Relaxed point defects in Hg2Cd2ZnSe5 (I-4m2)

Each is one defect in a periodic cell, named by the atoms that it adds and removes. Nearby atoms may have rearranged, and its site needn't be the most stable one. Unless it was free, the lattice is the bulk crystal's, which may come from another functional.

Cd in place of one Se atom (Cd11Hg10Se24Zn5, charge -4), relaxed in r2SCAN+rVV10:
50
Lattice="8.4785 4.2392 0 4.2392 -8.4785 0 2.1196 2.1196 -15.2136" pbc="T T T"
Se 10.504 -4.275 -13.972
Se 6.365 -0.022 -13.954
Se 10.592 0.015 -13.992
Se 10.579 4.24 -13.984
Se 6.33 -4.235 -13.934
Cd 8.413 4.24 -12.458
Cd 4.215 -0.02 -12.379
Cd 8.494 -0.012 -12.383
Cd 8.434 -4.278 -12.289
Cd 12.661 -0.001 -12.325
Se 12.73 -2.193 -10.916
Se 4.351 -2.106 -10.852
Se 8.438 -2.092 -10.857
Se 8.498 2.137 -10.89
Se 4.187 2.061 -10.817
Hg 10.624 -2.155 -9.273
Hg 10.645 2.101 -9.267
Hg 6.367 2.333 -9.279
Hg 6.404 -6.087 -8.79
Hg 6.627 -2.106 -8.686
Cd 4.758 -4.035 -8.189
Se 2.288 -0.12 -7.59
Se 10.611 -0.031 -7.628
Se 10.404 -4.162 -7.541
Se 6.45 0.354 -7.506
Hg 7.678 -4.035 -6.888
Hg 8.47 4.139 -6.309
Hg 8.523 -0.138 -5.87
Hg 4.344 0.14 -5.856
Hg 5.295 -4.688 -5.511
Se 4.204 -2.135 -4.456
Se 4.261 2.387 -4.455
Se 8.476 -2.344 -4.44
Se 8.499 2.11 -4.413
Se 12.673 -2.574 -4.153
Cd 6.342 -2.085 -2.963
Cd 6.466 -6.434 -2.881
Cd 2.147 -2.055 -2.904
Cd 6.334 2.137 -2.935
Cd 10.488 -2.105 -2.844
Se 6.338 -4.236 -1.328
Se 6.353 0.009 -1.314
Se 10.605 0.035 -1.299
Se 10.554 -4.264 -1.243
Se 2.125 -0.017 -1.221
Zn 8.477 0.012 -0.055
Zn 4.252 -4.257 -0.023
Zn 8.431 -4.258 -0.018
Zn 12.68 -4.217 -0.008
Zn 4.255 -0.038 -0.012

Cd in place of one Se atom (Cd11Hg10Se24Zn5, charge +1, atomic moments summing to 0.6 μB), loosely relaxed in r2SCAN+rVV10:
50
Lattice="8.4785 4.2392 0 4.2392 -8.4785 0 2.1196 2.1196 -15.2136" pbc="T T T"
Se 6.377 0.011 -13.962
Se 10.59 -0.006 -13.963
Se 10.562 4.268 -13.953
Se 6.342 -4.217 -13.944
Se 10.577 -4.228 -13.948
Cd 4.24 0.12 -12.462
Cd 8.452 -4.132 -12.39
Cd 8.488 0.041 -12.386
Cd 12.699 0.047 -12.403
Cd 8.446 4.286 -12.387
Se 4.073 -2.019 -10.938
Se 8.447 -2.057 -10.793
Se 12.703 -2.062 -10.792
Se 4.354 2.204 -10.828
Se 8.472 2.167 -10.816
Hg 2.218 1.691 -9.502
Hg 6.174 -2.204 -9.359
Hg 10.565 -2.223 -9.228
Hg 10.566 2.204 -9.177
Hg 6.47 2.136 -9.112
Cd 6.063 -4.385 -7.712
Se 6.418 -0.088 -7.687
Se 10.618 -0.001 -7.683
Se 10.401 -4.237 -7.557
Se 2.065 0.053 -7.51
Hg 4.35 0.088 -6.105
Hg 8.144 -4.438 -5.968
Hg 8.478 -0.053 -6.003
Hg 8.264 4.224 -6.022
Hg 3.822 -4.173 -5.723
Se 8.519 -2.189 -4.473
Se 8.534 2.106 -4.465
Se 4.281 -6.382 -4.425
Se 4.297 -2.016 -4.407
Se 4.298 2.011 -4.309
Cd 2.15 -2.082 -2.851
Cd 6.456 -2.11 -2.858
Cd 10.606 -2.114 -2.863
Cd 6.385 -6.361 -2.818
Cd 6.469 2.109 -2.824
Se 6.345 -4.227 -1.304
Se 10.587 -4.228 -1.304
Se 2.097 0.005 -1.264
Se 6.369 -0.008 -1.277
Se 10.592 0.018 -1.314
Zn 4.226 -4.23 -0.027
Zn 8.462 -4.246 -0.03
Zn 12.688 -4.216 -0.007
Zn 4.236 0.014 -0.015
Zn 8.484 0.01 -0.005

Cd in place of one Se atom (Cd11Hg10Se24Zn5, charge +3, atomic moments summing to 0.6 μB), loosely relaxed in r2SCAN+rVV10:
50
Lattice="8.4785 4.2392 0 4.2392 -8.4785 0 2.1196 2.1196 -15.2136" pbc="T T T"
Zn 2.173 2.114 -15.205
Zn 6.488 2.05 -15.207
Se 10.694 -0.007 -14.084
Se 6.559 -4.232 -13.957
Se 6.485 4.212 -14.017
Se 6.588 -0.055 -13.889
Se 10.6 4.25 -13.893
Cd 12.828 -0.061 -12.629
Cd 4.344 0.056 -12.587
Cd 8.685 -4.246 -12.409
Cd 8.752 -0.067 -12.36
Cd 8.466 4.044 -12.356
Se 12.571 -2.099 -10.877
Se 4.596 2.054 -10.876
Se 4.048 -2.173 -10.845
Se 8.969 -2.172 -10.749
Se 8.76 2.042 -10.69
Hg 6.51 -2.134 -10.57
Hg 6.492 -6.632 -10.009
Cd 11.903 -0.121 -9.367
Hg 6.671 1.705 -9.106
Hg 10.131 2.636 -8.47
Hg 9.452 -2.059 -7.813
Se 6.443 -0.598 -7.757
Se 10.176 -4.644 -7.582
Se 1.833 0.778 -7.554
Se 10.705 0.377 -7.206
Hg 4.154 0.041 -6.749
Hg 12.099 -4.043 -6.063
Hg 7.775 0.495 -5.91
Hg 4.133 -4.141 -5.067
Hg 8.714 -4.371 -5.018
Se 8.633 -1.926 -4.478
Se 4.391 -1.728 -4.481
Se 4.379 1.696 -4.411
Se 8.591 2.319 -4.405
Se 4.328 -6.512 -4.292
Cd 2.328 -2.097 -2.862
Cd 6.53 -2.089 -2.877
Cd 6.574 -6.515 -2.773
Cd 6.481 2.076 -2.791
Cd 10.624 -2.067 -2.731
Se 6.462 -4.277 -1.416
Se 10.689 -4.251 -1.305
Se 6.476 -0.03 -1.268
Se 10.731 0.072 -1.255
Se 2.202 -0.092 -1.191
Zn 8.552 -4.273 -0.107
Zn 4.407 -4.24 -0.037
Zn 8.582 0.057 -0.024

Cd in place of one Se atom (Cd11Hg10Se24Zn5, charge -1, atomic moments summing to 0.6 μB), relaxed in r2SCAN+rVV10:
50
Lattice="8.4785 4.2392 0 4.2392 -8.4785 0 2.1196 2.1196 -15.2136" pbc="T T T"
Zn 14.796 -2.092 -15.211
Se 10.638 -4.26 -13.969
Se 10.584 -0.013 -13.967
Se 6.332 -4.238 -13.899
Se 6.372 -0.032 -13.948
Se 10.54 4.257 -13.946
Cd 8.527 -4.277 -12.406
Cd 4.197 0.051 -12.426
Cd 8.477 0.072 -12.366
Cd 12.647 -0.042 -12.316
Cd 8.461 4.286 -12.299
Se 4.165 -2.06 -10.903
Se 8.688 -2.103 -10.901
Se 4.318 2.118 -10.813
Se 8.435 2.147 -10.76
Se 12.828 -2.117 -10.703
Hg 6.551 -2.467 -9.488
Hg 6.63 -5.507 -9.147
Hg 10.72 -2.183 -9.072
Hg 10.569 2.235 -9.15
Hg 6.375 2.106 -9.038
Cd 4.782 -3.758 -7.903
Se 2.12 0.302 -7.794
Se 6.432 -0.235 -7.73
Se 10.695 0.049 -7.55
Se 10.239 -4.262 -7.481
Hg 7.552 -4.517 -6.38
Hg 8.427 4.243 -6.359
Hg 4.232 0.007 -6.19
Hg 8.315 -0.082 -5.848
Hg 5.018 -4.4 -5.207
Se 8.497 -2.346 -4.561
Se 4.295 2.068 -4.477
Se 8.5 2.18 -4.534
Se 12.702 -2.453 -4.258
Se 4.236 -1.995 -4.344
Cd 6.488 -6.516 -2.853
Cd 2.074 -2.127 -2.878
Cd 6.474 -2.085 -2.903
Cd 10.484 -2.128 -2.875
Cd 6.392 2.12 -2.931
Se 6.358 -4.283 -1.368
Se 10.573 -4.263 -1.3
Se 6.403 0.009 -1.312
Se 10.597 -0.012 -1.304
Se 2.123 -0.071 -1.206
Zn 4.267 -4.276 -0.035
Zn 8.45 -4.261 -0.04
Zn 4.29 -0.037 -0.013
Zn 8.492 0.009 -0.001

Cd in place of one Se atom (Cd11Hg10Se24Zn5, charge -3, atomic moments summing to 0.6 μB), relaxed in r2SCAN+rVV10:
50
Lattice="8.4785 4.2392 0 4.2392 -8.4785 0 2.1196 2.1196 -15.2136" pbc="T T T"
Se 10.559 -4.254 -13.96
Se 6.371 -0.035 -13.979
Se 10.573 -0.012 -13.968
Se 10.546 4.255 -13.986
Se 6.323 -4.227 -13.926
Cd 4.199 -0.027 -12.445
Cd 8.462 0.008 -12.362
Cd 8.439 4.244 -12.382
Cd 8.458 -4.261 -12.337
Cd 12.655 -0.013 -12.325
Se 4.265 -2.085 -10.893
Se 4.316 2.058 -10.885
Se 12.782 -2.165 -10.833
Se 8.429 -2.104 -10.845
Se 8.506 2.13 -10.831
Hg 10.604 -2.173 -9.295
Hg 10.665 2.077 -9.192
Hg 6.407 2.251 -9.178
Hg 6.591 -6.029 -8.993
Hg 6.48 -2.254 -8.887
Cd 4.81 -4.16 -8.044
Se 10.683 -0.081 -7.597
Se 2.16 -0.033 -7.643
Se 6.475 0.163 -7.56
Se 10.321 -4.168 -7.546
Hg 7.652 -4.389 -6.815
Hg 8.397 4.281 -6.248
Hg 4.282 0.156 -6.019
Hg 8.52 -0.085 -5.837
Hg 5.316 -4.315 -5.304
Se 8.479 -2.348 -4.519
Se 4.28 2.305 -4.452
Se 8.498 2.179 -4.446
Se 4.186 -1.966 -4.341
Se 4.199 -6.588 -4.249
Cd 6.466 -6.48 -2.896
Cd 6.413 -2.063 -2.938
Cd 10.472 -2.127 -2.883
Cd 6.355 2.107 -2.925
Cd 2.082 -2.089 -2.838
Se 6.354 -4.256 -1.362
Se 10.561 -4.259 -1.283
Se 6.372 0.008 -1.29
Se 10.586 -0.008 -1.293
Se 2.108 -0.012 -1.202
Zn 4.267 -4.271 -0.056
Zn 8.44 -4.259 -0.04
Zn 12.66 -4.202 -0.007
Zn 4.259 -0.025 -0.001
Zn 8.475 0 -0.012

Zn in place of one Se atom (Cd10Hg10Se24Zn6, charge +4), loosely relaxed in r2SCAN+rVV10:
50
Lattice="8.4785 4.2392 0 4.2392 -8.4785 0 2.1196 2.1196 -15.2136" pbc="T T T"
Se 10.647 -4.168 -14.074
Se 10.801 0.06 -14.08
Se 6.327 -4.179 -13.999
Se 6.266 0.079 -14
Se 10.608 4.334 -13.898
Cd 8.561 0.469 -12.98
Cd 8.524 -4.58 -12.732
Cd 8.445 4.517 -12.426
Cd 4.216 0.017 -12.34
Cd 12.789 -0.02 -12.314
Se 8.635 2.208 -11.038
Se 4.746 -2.092 -10.813
Se 11.928 -2.025 -10.845
Se 4.063 2.261 -10.693
Hg 6.504 1.574 -9.818
Hg 10.889 1.89 -9.785
Hg 5.345 -6.405 -9.2
Zn 8.412 -5.073 -8.541
Hg 6.036 -2.344 -8.421
Hg 10.664 -2.183 -7.97
Se 2.063 -0.119 -8.027
Se 6.405 0.081 -7.686
Se 10.873 0.271 -7.597
Se 6.34 -4.663 -7.458
Se 10.516 -4.629 -7.531
Hg 4.042 0.357 -6.421
Hg 8.635 0.343 -6.235
Hg 9.006 4.085 -5.987
Hg 8.863 -4.181 -5.262
Hg 4.106 -4.096 -5.31
Se 4.285 -1.711 -4.553
Se 12.627 -2.254 -4.508
Se 8.505 -1.805 -4.534
Se 4.201 1.968 -4.369
Se 8.489 2.153 -4.375
Cd 6.226 -6.286 -2.868
Cd 2.227 -1.996 -2.901
Cd 6.388 -2.006 -2.944
Cd 10.531 -2.042 -2.826
Cd 6.348 2.083 -2.806
Se 10.607 -4.215 -1.377
Se 6.346 -4.131 -1.4
Se 10.654 0.122 -1.375
Se 6.421 0.01 -1.261
Se 2.097 0.081 -1.33
Zn 8.473 -4.173 -0.153
Zn 4.257 -4.171 -0.079
Zn 12.706 -4.193 -0.065
Zn 4.236 0.06 -0.125
Zn 8.577 0.125 -0.049

Zn in place of one Se atom (Cd10Hg10Se24Zn6, charge -2), loosely relaxed in r2SCAN+rVV10:
50
Lattice="8.4785 4.2392 0 4.2392 -8.4785 0 2.1196 2.1196 -15.2136" pbc="T T T"
Zn 14.756 -2.041 -15.164
Zn 10.579 2.118 -15.181
Se 6.429 -0.02 -14.015
Se 10.546 -0.035 -13.953
Se 10.449 4.275 -13.963
Se 6.317 -4.192 -13.857
Se 10.615 -4.213 -13.948
Cd 4.201 0.022 -12.607
Cd 8.505 -4.14 -12.315
Cd 12.612 -0.13 -12.273
Cd 8.463 0.05 -12.291
Cd 8.416 4.251 -12.211
Se 3.87 -2.043 -11.069
Se 4.668 2.062 -11.064
Se 8.449 -2.051 -10.737
Se 8.509 2.119 -10.668
Se 12.923 -2.149 -10.646
Hg 5.949 -2.439 -9.493
Hg 7.171 -5.871 -9.172
Hg 10.694 -2.142 -9.209
Hg 10.623 2.06 -8.924
Hg 6.474 2.21 -8.915
Zn 6.062 -4.148 -7.763
Se 6.39 -0.147 -7.725
Se 2.072 0.165 -7.709
Se 10.218 -4.16 -7.467
Se 10.925 -0.079 -7.458
Hg 8.335 4.297 -6.255
Hg 4.235 -0.054 -6.224
Hg 8.581 -0.141 -6.208
Hg 7.695 -4.712 -5.905
Hg 4.78 -4.006 -5.634
Se 8.474 2.102 -4.594
Se 8.441 -2.249 -4.541
Se 4.188 -6.401 -4.425
Se 4.286 1.883 -4.281
Se 4.147 -1.9 -4.225
Cd 10.505 -2.068 -2.953
Cd 6.301 -6.492 -2.89
Cd 6.421 -2.055 -2.898
Cd 6.497 2.16 -2.885
Cd 1.935 -2.107 -2.837
Se 6.352 -4.277 -1.396
Se 10.581 -4.181 -1.332
Se 6.378 0.035 -1.288
Se 10.568 -0.003 -1.282
Se 2.052 -0.026 -1.195
Zn 4.273 -4.267 -0.06
Zn 8.451 -4.254 -0.065
Zn 4.241 0.024 -0.01

Zn in place of one Se atom (Cd10Hg10Se24Zn6, charge -4), loosely relaxed in r2SCAN+rVV10:
50
Lattice="8.4785 4.2392 0 4.2392 -8.4785 0 2.1196 2.1196 -15.2136" pbc="T T T"
Zn 6.37 2.112 -15.211
Se 6.378 -0.005 -13.958
Se 10.571 0.007 -13.982
Se 10.572 4.256 -13.984
Se 10.486 -4.261 -13.928
Se 6.358 -4.22 -13.92
Cd 4.214 0.057 -12.4
Cd 8.417 4.217 -12.437
Cd 8.478 -0.008 -12.345
Cd 12.662 -0.011 -12.345
Cd 8.427 -4.229 -12.203
Se 4.366 -2.069 -10.95
Se 12.761 -2.192 -10.927
Se 8.475 -2.053 -10.754
Se 4.139 2.081 -10.764
Se 8.477 2.137 -10.838
Hg 10.72 2.071 -9.341
Hg 10.724 -2.149 -9.212
Hg 6.32 2.317 -9.213
Hg 6.436 -2.212 -8.79
Hg 6.316 -6.206 -8.702
Zn 5.066 -4.168 -8.013
Se 11.009 0.01 -7.631
Se 6.589 0.252 -7.564
Se 10.28 -4.146 -7.506
Se 2.258 -0.221 -7.55
Hg 7.561 -4.013 -6.714
Hg 8.387 4.109 -6.319
Hg 8.789 -0.152 -6.039
Hg 4.433 0.149 -5.985
Hg 5.059 -4.605 -5.46
Se 8.505 2.057 -4.458
Se 4.273 2.368 -4.505
Se 8.504 -2.273 -4.437
Se 4.22 -2.058 -4.406
Se 12.684 -2.57 -4.155
Cd 6.351 2.137 -2.967
Cd 6.494 -6.437 -2.912
Cd 2.113 -2.047 -2.903
Cd 6.378 -2.039 -2.947
Cd 10.504 -2.108 -2.813
Se 6.346 -4.232 -1.354
Se 6.354 0.042 -1.294
Se 10.606 0.046 -1.285
Se 10.554 -4.276 -1.239
Se 2.126 -0.001 -1.227
Zn 4.268 -4.253 -0.026
Zn 8.42 -4.271 -0.014
Zn 12.685 -4.196 -0.001
Zn 8.481 0.015 -0.034

Zn in place of one Se atom (Cd10Hg10Se24Zn6, charge +1, atomic moments summing to 0.6 μB), loosely relaxed in r2SCAN+rVV10:
50
Lattice="8.4785 4.2392 0 4.2392 -8.4785 0 2.1196 2.1196 -15.2136" pbc="T T T"
Zn 10.618 2.13 -15.211
Se 6.368 -4.221 -13.933
Se 10.612 -4.222 -13.923
Se 6.387 0.019 -13.938
Se 10.602 -0.002 -13.933
Se 10.599 4.265 -13.932
Cd 8.481 -4.117 -12.373
Cd 8.496 0.027 -12.351
Cd 4.264 0.135 -12.406
Cd 12.724 0.06 -12.388
Cd 8.488 4.299 -12.359
Se 4.125 -2.018 -10.891
Se 12.721 -2.045 -10.764
Se 4.334 2.232 -10.78
Se 8.489 2.171 -10.798
Se 8.397 -2.066 -10.744
Hg 6.444 -6.669 -9.388
Hg 10.553 -2.217 -9.252
Hg 6.144 -2.347 -9.229
Hg 10.583 2.227 -9.172
Hg 6.468 2.105 -9.119
Se 6.441 -0.117 -7.687
Se 10.641 0.008 -7.695
Zn 6.245 -4.285 -7.621
Se 10.437 -4.249 -7.565
Se 2.094 0.067 -7.49
Hg 4.389 0.069 -6.079
Hg 8.174 -4.462 -6.021
Hg 8.511 -0.068 -6.005
Hg 8.291 4.225 -6.001
Hg 3.956 -4.179 -5.841
Se 8.544 -2.221 -4.496
Se 8.555 2.091 -4.464
Se 4.316 -6.358 -4.441
Se 4.341 -2.052 -4.421
Se 4.316 2.029 -4.323
Cd 2.183 -2.096 -2.862
Cd 6.492 -2.119 -2.859
Cd 10.633 -2.11 -2.885
Cd 6.405 -6.357 -2.812
Cd 6.486 2.12 -2.826
Se 6.375 -4.225 -1.284
Se 10.619 -4.217 -1.305
Se 2.129 -0.004 -1.272
Se 6.389 -0.007 -1.286
Se 10.61 0.009 -1.313
Zn 4.237 -8.46 -0.001
Zn 4.245 -4.227 -0.011
Zn 8.502 -4.238 -0.007
Zn 4.263 0.017 -0.005

Zn in place of one Se atom (Cd10Hg10Se24Zn6, charge -1, atomic moments summing to 0.6 μB), relaxed in r2SCAN+rVV10:
50
Lattice="8.4785 4.2392 0 4.2392 -8.4785 0 2.1196 2.1196 -15.2136" pbc="T T T"
Zn 14.794 -2.094 -15.18
Se 10.605 -4.237 -13.974
Se 6.406 -0.01 -13.96
Se 10.557 -0.008 -13.983
Se 6.337 -4.221 -13.888
Se 10.534 4.248 -13.931
Cd 4.235 -0.002 -12.466
Cd 8.518 -4.206 -12.367
Cd 12.635 -0.043 -12.355
Cd 8.485 0.071 -12.326
Cd 8.437 4.177 -12.315
Se 4.041 -2.089 -10.913
Se 4.446 2.088 -10.918
Se 12.63 -2.163 -10.802
Se 8.616 -2.076 -10.822
Se 8.484 2.119 -10.677
Hg 6.299 -2.42 -9.56
Hg 6.496 -5.986 -9.496
Hg 10.631 -2.138 -8.984
Hg 6.383 2.136 -8.984
Hg 10.597 2.122 -8.977
Zn 6.226 -4.185 -7.779
Se 6.416 -0.227 -7.73
Se 2.056 0.239 -7.729
Se 10.209 -4.252 -7.432
Se 10.952 0.008 -7.437
Hg 4.235 -0.021 -6.229
Hg 8.581 -0.038 -6.182
Hg 8.353 4.252 -6.217
Hg 7.777 -4.351 -5.734
Hg 4.81 -4.176 -5.653
Se 8.465 2.118 -4.548
Se 4.204 -6.455 -4.391
Se 8.48 -2.082 -4.425
Se 4.253 1.963 -4.371
Se 4.191 -1.96 -4.336
Cd 6.342 -6.472 -2.855
Cd 2.019 -2.118 -2.885
Cd 6.369 -2.049 -2.856
Cd 6.412 2.138 -2.907
Cd 10.568 -2.102 -2.847
Se 6.343 -4.263 -1.366
Se 10.588 -4.238 -1.297
Se 6.367 0.046 -1.277
Se 10.595 0.021 -1.28
Se 2.079 -0.051 -1.227
Zn 8.446 -4.249 -0.055
Zn 4.261 -4.25 -0.021
Zn 4.238 -0.001 -0.015
Zn 8.477 0.01 -0.002

Zn in place of one Se atom (Cd10Hg10Se24Zn6, charge -3, atomic moments summing to 0.7 μB), relaxed in r2SCAN+rVV10:
50
Lattice="8.4785 4.2392 0 4.2392 -8.4785 0 2.1196 2.1196 -15.2136" pbc="T T T"
Zn 14.798 -2.071 -15.211
Zn 6.382 2.105 -15.21
Se 6.39 -0.018 -13.963
Se 10.564 -0.017 -13.96
Se 10.563 4.262 -13.981
Se 10.55 -4.255 -13.935
Se 6.351 -4.216 -13.915
Cd 4.214 0.027 -12.432
Cd 8.454 4.198 -12.38
Cd 8.464 -4.22 -12.273
Cd 8.473 -0.019 -12.314
Cd 12.664 -0.034 -12.339
Se 4.26 -2.078 -10.952
Se 12.741 -2.192 -10.865
Se 4.262 2.082 -10.825
Se 8.525 2.113 -10.786
Se 8.37 -2.092 -10.738
Hg 10.6 -2.171 -9.271
Hg 10.733 2.05 -9.186
Hg 6.386 2.255 -9.167
Hg 6.465 -5.996 -8.985
Hg 6.277 -2.286 -8.834
Zn 4.986 -4.217 -7.933
Se 2.194 -0.042 -7.651
Se 10.985 -0.089 -7.591
Se 6.573 0.146 -7.569
Se 10.274 -4.172 -7.519
Hg 7.591 -4.402 -6.712
Hg 8.401 4.256 -6.293
Hg 4.353 0.147 -6.072
Hg 8.706 -0.101 -5.933
Hg 5.145 -4.267 -5.339
Se 8.509 -2.326 -4.529
Se 8.522 2.151 -4.482
Se 4.293 2.285 -4.47
Se 4.219 -6.594 -4.27
Se 4.223 -1.921 -4.295
Cd 6.475 -6.468 -2.908
Cd 10.501 -2.136 -2.88
Cd 6.467 -2.044 -2.919
Cd 6.384 2.11 -2.947
Cd 2.076 -2.087 -2.841
Se 6.362 -4.251 -1.363
Se 10.574 -4.267 -1.278
Se 6.384 0.03 -1.281
Se 10.596 -0.007 -1.293
Se 2.117 -0.006 -1.212
Zn 4.271 -4.254 -0.045
Zn 8.447 -4.265 -0.03
Zn 8.488 0.003 0

One Cd vacancy (Cd19Hg20Se50Zn10, charge -2), relaxed in r2SCAN+rVV10:
99
Lattice="12.7177 -4.2392 0 -4.2392 -12.7177 0 2.1196 2.1196 -15.2136" pbc="T T T"
Se 10.602 -12.724 -13.957
Se 10.61 -8.496 -13.96
Se 2.116 -4.252 -13.96
Se 2.134 0.012 -13.972
Se 6.354 0.028 -13.963
Se 6.365 -12.712 -13.94
Se 2.125 -8.479 -13.947
Se 6.363 -8.486 -13.944
Se 6.36 -4.235 -13.941
Se 10.612 -4.239 -13.945
Cd 4.228 -12.711 -12.38
Cd 8.506 -12.735 -12.375
Cd 0.002 -8.496 -12.391
Cd 4.227 -8.493 -12.378
Cd 8.495 -8.499 -12.378
Cd 0.004 -4.251 -12.375
Cd 4.223 -4.244 -12.373
Cd 8.486 -4.236 -12.365
Cd 12.749 -4.229 -12.375
Cd 4.239 0.011 -12.377
Se 8.509 -14.842 -10.784
Se -0.023 -10.6 -10.79
Se 4.237 -10.606 -10.783
Se 8.495 -10.613 -10.796
Se -0.013 -6.376 -10.807
Se 4.228 -6.371 -10.801
Se 8.501 -6.366 -10.803
Se 12.745 -6.358 -10.81
Se 4.229 -2.117 -10.806
Se 8.478 -2.109 -10.79
Hg 2.099 -10.609 -9.184
Hg 6.373 -10.63 -9.185
Hg 2.095 -6.372 -9.184
Hg 6.361 -6.367 -9.204
Hg 10.633 -6.366 -9.183
Hg 6.342 -2.1 -9.184
Hg 10.614 -2.123 -9.185
Hg 10.606 -10.677 -9.149
Hg -2.111 -10.605 -9.098
Hg 2.124 -2.059 -9.148
Se 2.076 -12.715 -7.565
Se 6.401 -12.732 -7.565
Se 2.079 -8.494 -7.579
Se 6.361 -8.49 -7.601
Se 10.614 -8.496 -7.607
Se 2.118 -4.241 -7.609
Se 6.369 -4.242 -7.603
Se 10.652 -4.238 -7.58
Se -2.12 -8.492 -7.516
Se 2.123 -0.003 -7.518
Hg 4.236 -12.725 -6.023
Hg 4.224 -8.503 -6.011
Hg 8.495 -8.529 -5.991
Hg 0.007 -4.253 -5.957
Hg 4.233 -4.207 -5.992
Hg 8.503 -4.23 -6.009
Hg 8.451 -12.929 -5.855
Hg 0.019 -12.52 -5.854
Hg 0.036 -8.702 -5.869
Hg 12.684 -4.028 -5.857
Se 4.198 -10.613 -4.404
Se 8.483 -10.638 -4.414
Se -0.021 -6.406 -4.431
Se 4.234 -6.366 -4.423
Se 8.492 -6.366 -4.423
Se 0.036 -2.094 -4.435
Se 4.245 -2.097 -4.418
Se 8.535 -2.116 -4.403
Se 8.807 -14.84 -4.161
Se -0.308 -10.604 -4.163
Cd 6.503 -14.84 -2.936
Cd 1.992 -10.596 -2.938
Cd 6.355 -10.626 -2.87
Cd 2.089 -6.364 -2.865
Cd 6.362 -6.362 -2.867
Cd 10.641 -6.363 -2.872
Cd 6.373 -2.101 -2.874
Cd 10.6 -10.736 -2.796
Cd 2.128 -2.005 -2.792
Se -2.11 -12.497 -1.461
Se -2.11 -8.708 -1.445
Se 2.105 -12.7 -1.306
Se 6.385 -12.741 -1.3
Se 2.102 -8.493 -1.301
Se 6.361 -8.488 -1.298
Se 10.603 -8.509 -1.324
Se 2.125 -4.221 -1.312
Se 6.377 -4.235 -1.298
Se 10.632 -4.232 -1.308
Zn -4.105 -12.708 -0.109
Zn -0.115 -12.691 -0.105
Zn 4.239 -12.722 -0.059
Zn 8.61 -12.733 -0.099
Zn -0.113 -8.489 -0.091
Zn 4.224 -8.48 -0.027
Zn 8.502 -8.492 -0.019
Zn -0.004 -4.246 -0.018
Zn 4.242 -4.219 -0.018
Zn 8.52 -4.229 -0.028

One Zn vacancy (Cd20Hg20Se50Zn9, charge -2), relaxed in r2SCAN+rVV10:
99
Lattice="12.7177 -4.2392 0 -4.2392 -12.7177 0 2.1196 2.1196 -15.2136" pbc="T T T"
Zn 6.32 -2.088 -15.212
Zn 10.612 -10.597 -15.137
Zn 2.106 -2.09 -15.138
Se 10.602 -12.738 -14.064
Se 2.112 0.046 -14.061
Se 6.358 -12.718 -13.914
Se 2.131 -8.493 -13.923
Se 6.368 -8.479 -13.93
Se 10.603 -8.427 -13.926
Se 2.114 -4.273 -13.935
Se 6.352 -4.234 -13.928
Se 10.589 -4.214 -13.926
Se 6.362 0.011 -13.917
Cd 8.585 -12.712 -12.459
Cd -0.095 -8.467 -12.463
Cd 12.81 -4.25 -12.46
Cd 4.136 -0.006 -12.462
Cd 4.24 -12.721 -12.365
Cd 4.236 -8.481 -12.366
Cd 8.489 -8.488 -12.357
Cd 0.002 -4.237 -12.352
Cd 4.226 -4.229 -12.36
Cd 8.485 -4.24 -12.366
Se 8.486 -14.84 -10.86
Se -0.013 -10.596 -10.863
Se 4.239 -10.599 -10.792
Se 8.478 -10.622 -10.812
Se 0 -6.38 -10.815
Se 4.24 -6.357 -10.796
Se 8.483 -6.36 -10.792
Se 12.716 -6.335 -10.812
Se 4.239 -2.094 -10.813
Se 8.485 -2.123 -10.789
Hg -2.123 -10.608 -9.257
Hg 2.07 -10.603 -9.244
Hg 6.368 -10.62 -9.205
Hg 10.599 -10.61 -9.216
Hg 2.1 -6.353 -9.205
Hg 6.359 -6.36 -9.197
Hg 10.615 -6.357 -9.195
Hg 2.116 -2.106 -9.213
Hg 6.35 -2.116 -9.207
Hg 10.646 -2.135 -9.231
Se 2.115 -12.706 -7.61
Se 6.372 -12.738 -7.607
Se 10.588 -12.737 -7.619
Se 2.115 -8.489 -7.62
Se 6.368 -8.49 -7.607
Se 10.613 -8.488 -7.606
Se 2.115 -4.231 -7.605
Se 6.371 -4.236 -7.599
Se 10.619 -4.235 -7.597
Se 2.109 0.014 -7.607
Hg 8.485 -12.774 -5.983
Hg -0.01 -12.721 -6
Hg 4.242 -12.738 -6.014
Hg -0.011 -8.493 -6.016
Hg 4.233 -8.487 -6.019
Hg 8.492 -8.481 -6.002
Hg 0.003 -4.198 -5.974
Hg 4.238 -4.23 -6.006
Hg 8.498 -4.239 -5.989
Hg 12.729 -4.244 -5.956
Se 8.482 -14.851 -4.356
Se -0.022 -10.597 -4.405
Se 4.241 -10.603 -4.421
Se 8.48 -10.613 -4.425
Se 0.004 -6.364 -4.427
Se 4.241 -6.367 -4.419
Se 8.506 -6.367 -4.402
Se 0.005 -2.114 -4.354
Se 4.22 -2.121 -4.403
Se 8.507 -2.117 -4.398
Cd 2.111 -10.611 -2.858
Cd 10.601 -10.603 -2.851
Cd 6.371 -6.348 -2.853
Cd 6.361 -2.119 -2.859
Cd 6.357 -14.931 -2.751
Cd -2.109 -10.701 -2.754
Cd 6.362 -10.605 -2.849
Cd 2.118 -6.355 -2.847
Cd 10.594 -6.258 -2.752
Cd 2.134 -2.027 -2.752
Se 2.166 -12.721 -1.285
Se 6.384 -12.708 -1.291
Se -2.123 -8.477 -1.301
Se 2.118 -8.488 -1.288
Se 6.365 -8.474 -1.288
Se 10.603 -8.485 -1.304
Se 2.099 -4.249 -1.289
Se 6.319 -4.234 -1.284
Se -2.15 -12.723 -1.155
Se 10.637 -4.237 -1.153
Zn -0.013 -12.718 -0.076
Zn 8.499 -4.221 -0.076
Zn 4.284 -12.742 -0.001
Zn -0.025 -8.514 -0.002
Zn 4.242 -8.475 -0.002
Zn 8.509 -8.434 -0.002
